Relaxed structures from a DFT study of BH2I adsorbed on Mo(321)

They can include metastable forms and reference structures, such as a clean host or a free molecule. Learned potentials proposed many of the starting structures, and made any amorphous part.

A slab (BH2IMo66), relaxed in rev-vdW-DF2 with the first 30 atoms held:
70
Lattice="9.9571 0 0 -1.9914 11.1768 0 0 0 22.5" pbc="T T F"
Mo 0 0 6
Mo 7.966 1.863 6
Mo 5.974 3.726 6
Mo 3.983 5.588 6
Mo 1.991 7.451 6
Mo 0 9.314 6
Mo 2.987 0.532 6.841
Mo 0.996 2.395 6.841
Mo 8.961 4.258 6.841
Mo 6.97 6.121 6.841
Mo 4.978 7.983 6.841
Mo 2.987 9.846 6.841
Mo 5.974 1.065 7.683
Mo 3.983 2.927 7.683
Mo 1.991 4.79 7.683
Mo 0 6.653 7.683
Mo 7.966 8.516 7.683
Mo 5.974 10.379 7.683
Mo 8.961 1.597 8.525
Mo 6.97 3.46 8.525
Mo 4.978 5.322 8.525
Mo 2.987 7.185 8.525
Mo 0.996 9.048 8.525
Mo -0.996 10.911 8.525
Mo 3.983 0.266 9.366
Mo 1.991 2.129 9.366
Mo 0 3.992 9.366
Mo 7.966 5.854 9.366
Mo 5.974 7.717 9.366
Mo 3.983 9.58 9.366
Mo 6.991 0.78 10.213
Mo 5.003 2.647 10.226
Mo 3.01 4.513 10.204
Mo 1.013 6.38 10.208
Mo -0.976 8.247 10.21
Mo 6.986 10.117 10.235
Mo 0.032 1.317 11.076
Mo 8.005 3.156 11.069
Mo 6.019 5.027 11.068
Mo 4.02 6.891 11.059
Mo 2.027 8.759 11.059
Mo 0.036 10.632 11.076
Mo 3.036 1.847 11.904
Mo 1.044 3.699 11.914
Mo -0.955 5.585 11.9
Mo 7.01 7.417 11.89
Mo 5.008 9.27 11.904
Mo 3.031 11.148 11.912
Mo 2.028 6.106 12.749
Mo 7.992 9.795 12.746
Mo 7.999 0.501 12.843
Mo 5.998 2.384 12.761
Mo 4.006 4.246 12.772
Mo 0.029 7.988 12.762
Mo 1.002 1.061 13.55
Mo 8.965 3.074 13.532
Mo 6.933 4.832 13.497
Mo 4.954 6.668 13.488
Mo 2.95 8.516 13.49
Mo 1.001 10.367 13.474
Mo 3.972 1.602 14.207
Mo 2.008 3.488 14.233
Mo -0.007 5.38 14.236
Mo 7.947 7.151 14.235
Mo 5.946 8.946 14.216
Mo 3.925 10.84 14.238
H 7.985 0.374 14.804
B 8.991 1.235 14.818
H 8.607 2.334 15.332
I 0.534 0.327 16.286

A slab (BH2IMo66), relaxed in rev-vdW-DF2 with the first 30 atoms held:
70
Lattice="9.9571 0 0 -1.9914 11.1768 0 0 0 22.5" pbc="T T F"
Mo 0 0 6
Mo 7.966 1.863 6
Mo 5.974 3.726 6
Mo 3.983 5.588 6
Mo 1.991 7.451 6
Mo 0 9.314 6
Mo 2.987 0.532 6.841
Mo 0.996 2.395 6.841
Mo 8.961 4.258 6.841
Mo 6.97 6.121 6.841
Mo 4.978 7.983 6.841
Mo 2.987 9.846 6.841
Mo 5.974 1.065 7.683
Mo 3.983 2.927 7.683
Mo 1.991 4.79 7.683
Mo 0 6.653 7.683
Mo 7.966 8.516 7.683
Mo 5.974 10.379 7.683
Mo 8.961 1.597 8.525
Mo 6.97 3.46 8.525
Mo 4.978 5.322 8.525
Mo 2.987 7.185 8.525
Mo 0.996 9.048 8.525
Mo -0.996 10.911 8.525
Mo 3.983 0.266 9.366
Mo 1.991 2.129 9.366
Mo 0 3.992 9.366
Mo 7.966 5.854 9.366
Mo 5.974 7.717 9.366
Mo 3.983 9.58 9.366
Mo 6.993 0.79 10.223
Mo 5.005 2.66 10.219
Mo 3.014 4.514 10.211
Mo 1.017 6.379 10.21
Mo -0.974 8.245 10.214
Mo 6.986 10.109 10.221
Mo 0.037 1.304 11.081
Mo 8 3.166 11.061
Mo 6.023 5.03 11.066
Mo 4.029 6.893 11.068
Mo 2.032 8.757 11.064
Mo 0.033 10.626 11.064
Mo 3.025 1.841 11.91
Mo 1.036 3.703 11.908
Mo -0.955 5.563 11.897
Mo 7.006 7.428 11.909
Mo 4.998 9.295 11.914
Mo 2.997 11.164 11.859
Mo 7.974 0.516 12.784
Mo 5.984 2.369 12.764
Mo 4.016 4.259 12.771
Mo 2.019 6.109 12.754
Mo 0.031 7.967 12.763
Mo 7.992 9.814 12.766
Mo 0.995 1.031 13.513
Mo 8.96 2.99 13.519
Mo 6.952 4.813 13.484
Mo 4.964 6.645 13.495
Mo 2.982 8.538 13.474
Mo 0.97 10.398 13.477
Mo 3.965 1.593 14.243
Mo 2.018 3.468 14.212
Mo -0.011 5.342 14.219
Mo 7.96 7.15 14.248
Mo 6.024 8.986 14.261
Mo 3.889 10.916 14.251
B 5.872 11.01 15.282
H 6.873 0.311 15.912
I 9.488 1.551 15.904
H 6.435 10.042 15.878
